Relaxed point defects in NiIr2 (Immm)

Each is one defect in a periodic cell, named by the atoms that it adds and removes. Nearby atoms may have rearranged, and its site needn't be the most stable one. Unless it was free, the lattice is the bulk crystal's, which may come from another functional.

Hf in place of one Ni atom (HfIr38Ni18), relaxed in r2SCAN:
57
Lattice="-5.4058 0 7.8487 -6.7572 -5.5307 -3.9243 -1.3514 -9.2178 3.9243" pbc="T T T"
Ir -6.756 -9.231 -1.28
Ir -6.763 -5.532 -1.228
Ni -8.1 -11.078 0
Ni -8.115 -7.386 0.011
Ni -5.406 -7.381 0.012
Ni -5.408 -3.678 0.005
Ni -2.706 -3.691 -0.009
Hf 0 0 0
Ir -6.739 -12.867 1.321
Ir -9.434 -9.26 1.274
Ir -6.748 -9.227 1.306
Ir -4.042 -9.212 1.302
Ir -9.465 -5.531 1.292
Ir -4.089 -5.501 1.262
Ir -4.045 -1.856 1.306
Ir -1.37 -1.89 1.329
Ir -6.769 -5.531 1.353
Ir -8.103 -11.059 2.644
Ir -10.788 -7.414 2.6
Ir -8.116 -7.391 2.623
Ir -5.402 -7.372 2.624
Ir -2.721 -7.33 2.596
Ir -5.41 -3.684 2.631
Ir -2.729 -3.73 2.644
Ir -5.377 -11.033 2.652
Ni -9.472 -12.899 3.932
Ni -9.452 -9.214 3.928
Ni -6.751 -9.208 3.922
Ni -4.071 -9.208 3.934
Ni -9.443 -5.541 3.915
Ni -6.764 -5.54 3.927
Ni -4.063 -5.535 3.92
Ni -4.043 -1.849 3.916
Ir -8.104 -11.064 5.218
Ir -10.786 -11.018 5.205
Ir -8.113 -7.376 5.225
Ir -5.398 -7.358 5.226
Ir -2.727 -7.334 5.249
Ir -8.138 -3.716 5.197
Ir -5.411 -3.689 5.205
Ir -10.794 -7.419 5.252
Ir -12.144 -12.858 6.52
Ir -9.47 -12.893 6.543
Ir -6.746 -9.218 6.496
Ir -9.472 -5.537 6.547
Ir -6.767 -5.521 6.543
Ir -6.775 -1.882 6.527
Ir -9.426 -9.248 6.587
Ir -4.05 -9.217 6.556
Ir -4.081 -5.489 6.574
Ni -8.106 -11.071 7.843
Ni -8.109 -7.368 7.837
Ni -5.4 -7.362 7.837
Ni -5.414 -3.67 7.849
Ni -10.808 -11.058 7.858
Ir -6.751 -9.216 9.077
Ir -6.758 -5.517 9.128
